Relaxed structures: I-43m Ca4Al6O13(100) on P63/mmc BaAgP(10-10)

1 cell of Ca4Al6O13(100) on 2 of BaAgP(10-10), with [001] along [0001]; the film is strained by +2.1% and +0.9% in the plane and −1.7% along its normal. The learned potential PET-MAD placed the film on the substrate, for up to three pairs of terminations. DFT then relaxed up to 6 Å on each side of the interface, with the rest of the substrate held and the rest of the film rigid, and the same atoms of each slab alone.

The interface (24 Ag, 30 Al, 24 Ba, 20 Ca, 65 O and 24 P atoms), relaxed in r2SCAN+rVV10:
187
Lattice="0 8.8647 0 -8.9675 0 0 0 0 60.48" pbc="T T F"
Ag -6.724 6.646 7.62
Ag -2.241 6.646 7.62
P -8.966 6.645 8.585
P -4.482 6.645 8.585
Ba -6.721 0.033 9.9
Ba -2.237 0.033 9.9
Ba -6.726 4.402 9.902
Ba -2.243 4.402 9.902
P -4.483 2.22 11.125
P 0 2.22 11.125
Ag -4.485 6.648 11.159
Ag -0.002 6.648 11.159
P -6.727 6.653 12.428
P -2.243 6.653 12.428
Ag -6.721 2.215 12.477
Ag -2.237 2.215 12.477
Ba -4.484 0 13.755
Ba 0 0 13.755
Ba -4.484 4.432 13.755
Ba 0 4.432 13.755
P -6.726 2.216 15.049
P -2.242 2.216 15.049
Ag -6.726 6.649 15.049
Ag -2.242 6.649 15.049
Ag -4.484 2.216 16.344
Ag 0 2.216 16.344
P -4.484 6.649 16.344
P 0 6.649 16.344
Ba -6.726 0 17.638
Ba -2.242 0 17.638
Ba -6.726 4.432 17.638
Ba -2.242 4.432 17.638
P -4.484 2.216 18.932
P 0 2.216 18.932
Ag -4.484 6.649 18.932
Ag 0 6.649 18.932
Ag -6.726 2.216 20.227
Ag -2.242 2.216 20.227
P -6.726 6.649 20.227
P -2.242 6.649 20.227
Ba -4.484 0 21.521
Ba 0 0 21.521
Ba -4.484 4.432 21.521
Ba 0 4.432 21.521
P -6.726 2.216 22.815
P -2.242 2.216 22.815
Ag -6.726 6.649 22.815
Ag -2.242 6.649 22.815
Ag -4.484 2.216 24.11
Ag 0 2.216 24.11
P -4.484 6.649 24.11
P 0 6.649 24.11
Ba -6.726 0 25.404
Ba -2.242 0 25.404
Ba -6.726 4.432 25.404
Ba -2.242 4.432 25.404
P -4.457 2.202 26.695
P -0.034 2.169 26.701
Ag -0.042 6.703 26.684
Ag -4.449 6.775 26.696
Ag -6.659 2.081 27.911
P -6.739 6.715 27.943
Ag -2.333 2.168 28.117
P -2.239 6.539 28.14
Ba -8.705 4.41 29.02
Ba -4.635 4.548 28.966
Ba -0.062 0.061 29.332
Ba -4.731 8.52 29.924
P -6.771 2.281 30.446
P -2.161 2.217 30.879
Ca -2.009 5.303 31.033
Ag -4.53 2.626 31.275
O -8.722 5.485 31.461
O -0.355 8.287 31.725
O -4.232 5.061 31.771
Ag -8.886 2.536 31.887
O -6.548 7.112 32.048
Al -8.25 7.001 32.148
Ca -6.553 4.699 32.16
O -4.401 8.812 32.49
O -2.273 6.59 32.797
Al -3.317 1.194 33.048
Al -1.329 7.975 33.139
Al -3.619 5.63 33.324
Al -5.575 7.842 33.31
O -7.739 3.631 33.674
O -2.074 0.383 34.003
O -8.873 7.111 33.964
O -4.23 2.156 34.208
O -4.851 6.5 34.174
O -2.772 4.567 34.432
Ca -0.462 4.768 34.428
Ca -6.508 2.041 34.502
O -6.586 8.639 34.502
Al -3.554 3.31 35.336
Al -7.905 7.825 35.309
O -8.866 0.063 36.28
Ca -2.174 0.29 36.254
O -4.866 4.034 36.26
Ca -5.046 6.299 36.344
O -7.311 6.499 36.281
O -2.39 2.493 36.352
O -6.839 2.065 36.73
O -0.37 4.535 36.731
Al -8.088 1.099 37.498
Al -5.856 3.3 37.498
Al -1.353 3.3 37.499
Al -8.088 5.5 37.499
O -3.604 7.732 37.499
O -0.371 2.065 38.267
O -6.838 4.535 38.267
O -7.294 0.115 38.714
O -4.861 2.513 38.71
O -2.347 4.087 38.71
O -8.882 6.485 38.714
Ca -5.011 0.242 38.798
Ca -2.197 6.358 38.798
Al -3.605 3.3 39.652
Al -8.088 7.732 39.662
Ca -0.528 1.925 40.516
Ca -6.682 4.675 40.516
O -2.81 2.053 40.6
O -4.399 4.547 40.6
O -6.831 6.946 40.604
O -0.378 8.519 40.604
O -4.854 0.103 41.048
O -2.355 6.497 41.047
Al -3.604 1.068 41.816
O -8.088 3.3 41.816
Al -3.605 5.532 41.815
Al -5.836 7.732 41.816
Al -1.373 7.732 41.815
O -2.354 0.103 42.583
O -4.854 6.497 42.584
O -4.398 2.053 43.031
O -2.81 4.547 43.031
O -0.378 6.945 43.027
O -6.831 8.519 43.027
Ca -6.681 1.925 43.115
Ca -0.528 4.674 43.115
Al -3.604 3.3 43.979
Al -8.088 7.732 43.969
Ca -2.198 0.243 44.833
Ca -5.012 6.358 44.833
O -8.883 0.114 44.917
O -2.347 2.513 44.921
O -4.862 4.087 44.921
O -7.294 6.485 44.917
O -6.839 2.065 45.364
O -0.37 4.535 45.365
Al -8.088 1.099 46.132
Al -5.856 3.3 46.132
Al -1.353 3.3 46.133
Al -8.088 5.5 46.133
O -3.604 7.732 46.133
O -0.371 2.065 46.9
O -6.838 4.535 46.9
O -4.84 2.47 47.304
O -2.382 4.109 47.296
O -8.863 6.508 47.345
O -7.309 0.121 47.362
Ca -5.066 0.233 47.409
Ca -2.155 6.344 47.465
Al -3.621 3.313 48.242
Al -8.099 7.747 48.331
Ca -0.468 1.936 49.142
O -2.797 2.11 49.237
O -4.393 4.525 49.225
Ca -6.757 4.732 49.173
O -6.837 7.024 49.312
O -0.372 8.493 49.308
O -4.863 0.182 49.732
O -2.262 6.458 49.73
O -8.49 3.657 50.085
Al -3.402 0.89 50.25
Al -3.527 5.465 50.437
Al -5.809 7.785 50.528
Al -1.33 7.721 50.566
O -4.793 6.489 51.091
O -2.285 0.15 51.252
Ca -0.665 4.587 51.659
O -0.418 6.861 51.786
O -3.024 4.591 51.876
O -6.744 8.228 51.93
Al -7.764 6.934 52.31
O -7.221 5.412 52.846
Ca -4.989 5.327 52.871

The strained slab of I-43m Ca4Al6O13(100) alone (30 Al, 20 Ca and 65 O atoms), relaxed in r2SCAN+rVV10:
115
Lattice="0 8.8647 0 -8.9675 0 0 0 0 35.84" pbc="T T F"
Ca -2.207 5.224 6.887
O -0.014 5.453 6.851
Al -8.423 6.936 7.457
O -0.441 8.254 7.839
O -4.188 4.595 7.871
O -6.794 6.852 7.948
Ca -6.515 4.59 8.075
O -4.91 0.129 8.481
O -2.402 6.483 8.619
Al -5.883 7.719 9.168
Al -1.406 7.787 9.213
Al -3.675 5.48 9.299
Al -3.825 0.87 9.514
O -7.676 3.694 9.645
O -2.352 0.181 10.013
O -4.941 6.466 10.007
O -0.382 7.025 10.433
O -6.84 8.497 10.421
O -4.428 2.104 10.509
O -2.815 4.525 10.501
Ca -6.771 1.95 10.591
Ca -0.446 4.73 10.572
Al -8.08 7.75 11.404
Al -3.593 3.317 11.489
Ca -2.141 0.236 12.341
Ca -5.055 6.355 12.279
O -8.863 0.136 12.363
O -2.365 2.48 12.422
O -4.831 4.115 12.433
O -7.317 6.51 12.386
O -6.839 2.071 12.835
O -0.371 4.541 12.835
Al -8.089 1.105 13.603
Al -5.857 3.306 13.603
Al -1.353 3.306 13.603
Al -8.089 5.506 13.603
O -3.605 7.738 13.603
O -0.371 2.07 14.371
O -6.839 4.541 14.371
O -7.295 0.12 14.818
O -4.862 2.519 14.814
O -2.348 4.092 14.815
O -8.883 6.491 14.818
Ca -5.012 0.248 14.903
Ca -2.198 6.363 14.903
Al -3.605 3.306 15.757
Al -8.089 7.738 15.766
Ca -0.529 1.931 16.62
Ca -6.683 4.681 16.62
O -2.811 2.059 16.705
O -4.4 4.552 16.705
O -6.832 6.951 16.709
O -0.379 8.525 16.708
O -4.855 0.108 17.152
O -2.356 6.503 17.152
Al -3.605 1.074 17.92
O -8.089 3.306 17.92
Al -3.605 5.537 17.92
Al -5.837 7.738 17.92
Al -1.373 7.738 17.92
O -2.355 0.109 18.688
O -4.855 6.503 18.688
O -4.399 2.058 19.135
O -2.811 4.553 19.135
O -0.378 6.951 19.131
O -6.832 8.525 19.132
Ca -6.682 1.931 19.219
Ca -0.528 4.68 19.22
Al -3.605 3.306 20.083
Al -8.089 7.738 20.073
Ca -2.199 0.248 20.937
Ca -5.012 6.363 20.937
O -8.883 0.12 21.022
O -2.348 2.519 21.026
O -4.862 4.092 21.025
O -7.295 6.491 21.022
O -6.839 2.071 21.469
O -0.371 4.541 21.469
Al -8.089 1.105 22.237
Al -5.857 3.306 22.237
Al -1.353 3.306 22.237
Al -8.089 5.506 22.237
O -3.605 7.738 22.237
O -0.371 2.07 23.005
O -6.839 4.541 23.005
O -4.841 2.476 23.409
O -2.383 4.115 23.4
O -8.864 6.514 23.45
O -7.31 0.127 23.466
Ca -5.067 0.239 23.514
Ca -2.155 6.349 23.57
Al -3.621 3.318 24.346
Al -8.1 7.752 24.435
Ca -0.468 1.942 25.247
O -2.797 2.115 25.341
O -4.393 4.53 25.33
Ca -6.758 4.738 25.277
O -6.838 7.029 25.416
O -0.373 8.499 25.413
O -4.864 0.188 25.837
O -2.263 6.463 25.834
O -8.491 3.663 26.19
Al -3.403 0.896 26.355
Al -3.528 5.471 26.541
Al -5.81 7.79 26.633
Al -1.331 7.726 26.67
O -4.793 6.495 27.196
O -2.286 0.155 27.356
Ca -0.665 4.592 27.763
O -0.418 6.866 27.891
O -3.025 4.597 27.981
O -6.745 8.234 28.035
Al -7.765 6.939 28.414
Ca -4.99 5.333 28.976
O -7.222 5.418 28.95
